Relaxed structures from a DFT study of atomic Cl adsorbed on GaN(0001), with three F for every four top Ga atoms

They can include metastable forms and reference structures, such as a clean host or a free molecule. Learned potentials proposed many of the starting structures, and made any amorphous part.

A slab (ClF9Ga48H9N48, net moment 1 μB), relaxed in r2SCAN+rVV10 with the first 57 atoms held:
115
Lattice="11.0056 0 0 -5.5028 9.5311 0 0 0 28" pbc="T T F"
H 1.827 0.012 5
H -0.903 1.589 5
H 1.827 3.165 5
H 7.33 3.189 5
H 4.599 4.766 5
H 7.33 6.342 5
H 1.827 6.366 5
H -0.903 7.943 5
H 1.827 9.519 5
N 7.339 0.003 6.02
N 4.586 1.589 5.953
N 10.085 1.589 6.02
N 1.836 3.18 6.02
N 7.339 3.174 6.02
N -0.917 4.766 5.953
N 4.582 4.766 6.02
N -3.667 6.357 6.02
N 1.836 6.351 6.02
N -0.921 7.943 6.02
N 4.586 7.943 5.953
N -3.667 9.528 6.02
Ga 3.708 0.068 6.603
Ga 0.917 1.589 6.64
Ga 6.341 1.589 6.603
Ga 3.708 3.109 6.603
Ga -1.795 3.245 6.603
Ga 0.839 4.766 6.603
Ga 6.42 4.766 6.64
Ga -1.795 6.286 6.603
Ga 3.708 6.422 6.603
Ga 0.917 7.943 6.64
Ga 6.341 7.943 6.603
Ga 3.708 9.463 6.603
N 3.668 0 8.559
N 9.171 0 8.559
N 0.917 1.589 8.559
N 6.42 1.589 8.559
N -1.834 3.177 8.559
N 3.668 3.177 8.559
N 0.917 4.766 8.559
N 6.42 4.766 8.559
N -1.834 6.354 8.559
N 3.668 6.354 8.559
N -4.586 7.943 8.559
N 0.917 7.943 8.559
Ga 1.834 0 9.197
Ga 7.337 0 9.197
Ga -0.917 1.589 9.197
Ga 4.586 1.589 9.197
Ga 1.834 3.177 9.197
Ga 7.337 3.177 9.197
Ga -0.917 4.766 9.197
Ga 4.586 4.766 9.197
Ga -3.668 6.354 9.197
Ga 1.834 6.354 9.197
Ga -0.917 7.943 9.197
Ga 4.586 7.943 9.197
N 1.85 0.021 11.143
N 4.616 1.579 11.131
N 1.82 3.175 11.144
N -0.939 4.775 11.145
N 4.604 4.758 11.114
N 1.833 6.322 11.119
N -3.683 6.388 11.129
N -0.91 7.927 11.113
N 4.557 7.934 11.146
N 7.339 0.014 11.151
N -0.9 1.568 11.172
N 7.337 3.188 11.15
Ga 3.68 3.167 11.742
Ga 0.929 7.92 11.744
Ga 6.431 1.605 11.845
Ga -1.829 3.17 11.796
Ga 0.89 4.762 11.814
Ga 6.429 4.799 11.793
Ga 3.659 6.316 11.791
Ga -1.86 6.376 11.804
Ga 6.395 7.981 11.789
Ga -1.799 9.519 11.781
Ga 3.66 9.515 11.847
Ga 0.939 1.589 11.856
N 3.701 3.15 13.629
N 0.958 7.868 13.619
N -1.828 3.165 13.73
N 6.444 4.869 13.713
N 3.641 6.227 13.703
N -1.91 6.42 13.739
N 6.338 8.079 13.699
N -1.716 9.495 13.687
N 6.463 1.633 13.837
N 0.835 4.738 13.76
N 3.637 9.495 13.834
N 0.976 1.599 13.853
Ga -0.907 1.575 14.388
Ga 1.94 3.24 14.372
Ga 7.33 3.303 14.399
Ga 4.616 4.686 14.407
Ga -1.011 4.844 14.38
Ga 4.497 7.801 14.421
Ga -0.807 7.914 14.431
Ga 1.746 9.432 14.388
Ga -3.502 9.525 14.414
Ga 4.575 1.608 14.459
Ga 1.812 6.317 14.51
Ga -3.762 6.534 14.458
F 3.081 1.479 15.696
F 5.352 3.408 15.683
F 2.572 4.537 15.69
F 0.01 6.49 15.657
F 5.511 6.608 15.68
F 2.734 7.668 15.678
F -2.989 8.093 15.694
F 0.241 9.332 15.678
F 10.063 1.589 16.16
Cl -2.629 4.56 16.227

A slab (ClF9Ga48H9N48, net moment 1 μB), relaxed in r2SCAN+rVV10 with the first 57 atoms held:
115
Lattice="11.0056 0 0 -5.5028 9.5311 0 0 0 28" pbc="T T F"
H 1.827 0.012 5
H -0.903 1.589 5
H 1.827 3.165 5
H 7.33 3.189 5
H 4.599 4.766 5
H 7.33 6.342 5
H 1.827 6.366 5
H -0.903 7.943 5
H 1.827 9.519 5
N 7.339 0.003 6.02
N 4.586 1.589 5.953
N 10.085 1.589 6.02
N 1.836 3.18 6.02
N 7.339 3.174 6.02
N -0.917 4.766 5.953
N 4.582 4.766 6.02
N -3.667 6.357 6.02
N 1.836 6.351 6.02
N -0.921 7.943 6.02
N 4.586 7.943 5.953
N -3.667 9.528 6.02
Ga 3.708 0.068 6.603
Ga 0.917 1.589 6.64
Ga 6.341 1.589 6.603
Ga 3.708 3.109 6.603
Ga -1.795 3.245 6.603
Ga 0.839 4.766 6.603
Ga 6.42 4.766 6.64
Ga -1.795 6.286 6.603
Ga 3.708 6.422 6.603
Ga 0.917 7.943 6.64
Ga 6.341 7.943 6.603
Ga 3.708 9.463 6.603
N 3.668 0 8.559
N 9.171 0 8.559
N 0.917 1.589 8.559
N 6.42 1.589 8.559
N -1.834 3.177 8.559
N 3.668 3.177 8.559
N 0.917 4.766 8.559
N 6.42 4.766 8.559
N -1.834 6.354 8.559
N 3.668 6.354 8.559
N -4.586 7.943 8.559
N 0.917 7.943 8.559
Ga 1.834 0 9.197
Ga 7.337 0 9.197
Ga -0.917 1.589 9.197
Ga 4.586 1.589 9.197
Ga 1.834 3.177 9.197
Ga 7.337 3.177 9.197
Ga -0.917 4.766 9.197
Ga 4.586 4.766 9.197
Ga -3.668 6.354 9.197
Ga 1.834 6.354 9.197
Ga -0.917 7.943 9.197
Ga 4.586 7.943 9.197
N 1.818 -0.001 11.148
N 4.616 1.601 11.126
N 1.851 3.154 11.143
N 7.34 3.165 11.149
N -0.945 4.771 11.145
N 4.589 4.781 11.111
N 1.814 6.323 11.128
N -3.673 6.384 11.123
N 4.571 7.935 11.15
N -0.901 7.951 11.112
N 1.834 9.514 11.149
N -0.903 1.609 11.174
Ga 3.682 0.015 11.737
Ga 6.426 4.785 11.743
Ga 9.175 0.005 11.801
Ga 6.433 1.57 11.834
Ga -1.845 3.194 11.849
Ga 3.705 3.188 11.783
Ga 0.895 4.727 11.787
Ga 3.639 6.337 11.796
Ga -1.842 6.391 11.784
Ga 0.918 7.909 11.801
Ga 6.397 7.945 11.83
Ga 0.937 1.588 11.855
N 3.708 0.047 13.617
N 6.441 4.827 13.62
N 9.177 0.007 13.736
N 3.787 3.214 13.69
N 0.841 4.63 13.697
N 3.58 6.301 13.722
N -1.861 6.476 13.693
N 0.918 7.84 13.725
N 6.472 1.541 13.808
N 0.97 1.579 13.849
N 9.137 3.218 13.844
N 6.351 7.963 13.799
Ga -0.91 1.603 14.392
Ga 2.001 3.181 14.414
Ga 7.239 3.265 14.382
Ga 4.672 4.806 14.427
Ga -0.996 4.911 14.412
Ga 4.488 7.861 14.394
Ga -0.922 8.038 14.423
Ga 1.816 9.406 14.397
Ga -3.548 9.486 14.378
Ga 4.595 1.577 14.471
Ga 1.736 6.182 14.454
Ga 7.322 6.361 14.475
F 3.056 1.698 15.686
F 5.759 3.299 15.679
F 2.525 4.624 15.686
F -2.811 5.076 15.685
F -0.006 6.08 15.687
F 5.431 6.179 15.664
F -2.798 8.223 15.68
F -0.13 9.372 15.667
F 10.072 1.577 16.164
Cl 2.861 8.136 16.227

A slab (ClF9Ga48H9N48, net moment 1 μB), relaxed in r2SCAN+rVV10 with the first 57 atoms held:
115
Lattice="11.0056 0 0 -5.5028 9.5311 0 0 0 28" pbc="T T F"
H 1.827 0.012 5
H -0.903 1.589 5
H 1.827 3.165 5
H 7.33 3.189 5
H 4.599 4.766 5
H 7.33 6.342 5
H 1.827 6.366 5
H -0.903 7.943 5
H 1.827 9.519 5
N 7.339 0.003 6.02
N 4.586 1.589 5.953
N 10.085 1.589 6.02
N 1.836 3.18 6.02
N 7.339 3.174 6.02
N -0.917 4.766 5.953
N 4.582 4.766 6.02
N -3.667 6.357 6.02
N 1.836 6.351 6.02
N -0.921 7.943 6.02
N 4.586 7.943 5.953
N -3.667 9.528 6.02
Ga 3.708 0.068 6.603
Ga 0.917 1.589 6.64
Ga 6.341 1.589 6.603
Ga 3.708 3.109 6.603
Ga -1.795 3.245 6.603
Ga 0.839 4.766 6.603
Ga 6.42 4.766 6.64
Ga -1.795 6.286 6.603
Ga 3.708 6.422 6.603
Ga 0.917 7.943 6.64
Ga 6.341 7.943 6.603
Ga 3.708 9.463 6.603
N 3.668 0 8.559
N 9.171 0 8.559
N 0.917 1.589 8.559
N 6.42 1.589 8.559
N -1.834 3.177 8.559
N 3.668 3.177 8.559
N 0.917 4.766 8.559
N 6.42 4.766 8.559
N -1.834 6.354 8.559
N 3.668 6.354 8.559
N -4.586 7.943 8.559
N 0.917 7.943 8.559
Ga 1.834 0 9.197
Ga 7.337 0 9.197
Ga -0.917 1.589 9.197
Ga 4.586 1.589 9.197
Ga 1.834 3.177 9.197
Ga 7.337 3.177 9.197
Ga -0.917 4.766 9.197
Ga 4.586 4.766 9.197
Ga -3.668 6.354 9.197
Ga 1.834 6.354 9.197
Ga -0.917 7.943 9.197
Ga 4.586 7.943 9.197
N 1.863 0.009 11.13
N 1.831 3.171 11.11
N 7.321 3.17 11.141
N -0.929 4.737 11.117
N 4.572 4.8 11.114
N -3.663 6.35 11.087
N 4.582 7.952 11.149
N -0.91 1.579 11.158
N 4.591 1.587 11.158
N 1.824 6.354 11.159
N -0.907 7.941 11.153
N 1.836 9.529 11.196
Ga 3.665 3.205 11.748
Ga 6.408 4.788 11.745
Ga -4.56 7.938 11.737
Ga 0.942 1.589 11.797
Ga 9.154 3.166 11.809
Ga 0.897 4.738 11.776
Ga -1.841 6.329 11.751
Ga 3.661 6.374 11.832
Ga -1.818 9.527 11.843
Ga 9.188 -0.001 11.858
Ga 6.412 1.598 11.856
Ga 0.911 7.93 11.859
N 3.662 3.276 13.636
N 6.38 4.847 13.623
N -1.867 6.265 13.633
N -4.489 7.925 13.614
N 0.99 1.591 13.718
N 9.117 3.137 13.749
N 0.856 4.676 13.683
N 3.646 6.418 13.796
N 0.902 7.903 13.844
N -1.783 9.521 13.822
N 6.395 1.624 13.856
N 3.72 9.53 13.861
Ga -0.821 1.625 14.393
Ga 4.491 1.719 14.396
Ga 7.257 3.335 14.388
Ga 4.607 4.81 14.43
Ga 1.779 6.208 14.393
Ga -1.002 7.783 14.425
Ga 4.777 7.932 14.417
Ga -3.667 9.489 14.421
Ga 1.835 9.526 14.427
Ga 1.903 3.187 14.458
Ga -0.955 4.748 14.451
Ga -3.658 6.349 14.46
F 8.046 4.731 15.649
F 5.575 6.503 15.647
F 2.984 1.843 15.694
F 5.407 3.489 15.664
F 2.541 4.843 15.674
F -0.186 6.213 15.659
F -2.626 7.731 15.662
F -5.14 9.314 15.697
Cl -0.199 2.946 16.245
F 1.828 9.514 16.199

A slab (F9Ga48H9N48), relaxed in r2SCAN+rVV10 with the first 57 atoms held:
114
Lattice="11.0056 0 0 -5.5028 9.5311 0 0 0 28" pbc="T T F"
H 1.827 0.012 5
H -0.903 1.589 5
H 1.827 3.165 5
H 7.33 3.189 5
H 4.599 4.766 5
H 7.33 6.342 5
H 1.827 6.366 5
H -0.903 7.943 5
H 1.827 9.519 5
N 7.339 0.003 6.02
N 4.586 1.589 5.953
N 10.085 1.589 6.02
N 1.836 3.18 6.02
N 7.339 3.174 6.02
N -0.917 4.766 5.953
N 4.582 4.766 6.02
N -3.667 6.357 6.02
N 1.836 6.351 6.02
N -0.921 7.943 6.02
N 4.586 7.943 5.953
N -3.667 9.528 6.02
Ga 3.708 0.068 6.603
Ga 0.917 1.589 6.64
Ga 6.341 1.589 6.603
Ga 3.708 3.109 6.603
Ga -1.795 3.245 6.603
Ga 0.839 4.766 6.603
Ga 6.42 4.766 6.64
Ga -1.795 6.286 6.603
Ga 3.708 6.422 6.603
Ga 0.917 7.943 6.64
Ga 6.341 7.943 6.603
Ga 3.708 9.463 6.603
N 3.668 0 8.559
N 9.171 0 8.559
N 0.917 1.589 8.559
N 6.42 1.589 8.559
N -1.834 3.177 8.559
N 3.668 3.177 8.559
N 0.917 4.766 8.559
N 6.42 4.766 8.559
N -1.834 6.354 8.559
N 3.668 6.354 8.559
N -4.586 7.943 8.559
N 0.917 7.943 8.559
Ga 1.834 0 9.197
Ga 7.337 0 9.197
Ga -0.917 1.589 9.197
Ga 4.586 1.589 9.197
Ga 1.834 3.177 9.197
Ga 7.337 3.177 9.197
Ga -0.917 4.766 9.197
Ga 4.586 4.766 9.197
Ga -3.668 6.354 9.197
Ga 1.834 6.354 9.197
Ga -0.917 7.943 9.197
Ga 4.586 7.943 9.197
N 1.828 0.041 11.12
N 4.613 1.584 11.111
N 4.615 4.771 11.109
N 1.828 6.318 11.121
N -3.664 6.368 11.141
N -0.935 7.93 11.119
N 4.566 7.957 11.121
N 1.839 9.514 11.14
N 10.085 1.592 11.194
N 1.834 3.176 11.156
N 7.329 3.18 11.173
N -0.922 4.764 11.196
Ga 3.673 0.014 11.728
Ga 3.701 3.177 11.731
Ga 3.673 6.343 11.727
Ga 0.905 7.908 11.723
Ga -4.597 7.978 11.716
Ga 6.424 1.56 11.806
Ga 6.424 4.795 11.813
Ga -1.845 6.364 11.837
Ga 3.658 9.522 11.838
Ga 0.922 1.605 11.856
Ga 9.152 3.179 11.859
Ga 0.922 4.751 11.851
N 3.687 0.036 13.63
N 3.794 3.178 13.616
N 3.686 6.321 13.629
N 0.865 7.817 13.615
N -4.636 8.068 13.61
N 6.44 1.491 13.768
N 6.438 4.863 13.777
N -1.873 6.403 13.833
N 3.63 9.484 13.834
N 0.944 1.624 13.856
N 9.104 3.178 13.86
N 0.945 4.729 13.853
Ga 1.913 0 14.337
Ga 1.913 6.354 14.34
Ga 4.586 7.854 14.311
Ga -0.919 8.033 14.314
Ga 4.579 1.586 14.39
Ga 10.071 1.574 14.438
Ga 2.049 3.177 14.426
Ga 7.201 3.175 14.354
Ga -0.934 4.783 14.435
Ga 4.575 4.771 14.388
Ga -3.759 6.553 14.383
Ga 1.744 9.335 14.382
F 5.497 6.704 15.645
F -0.006 9.194 15.643
F 3.069 1.75 15.664
F 5.91 3.165 15.749
F 3.071 4.611 15.664
F 2.441 7.677 15.668
F -3.062 8.207 15.666
F 10.068 1.409 16.197
F -0.93 4.964 16.194
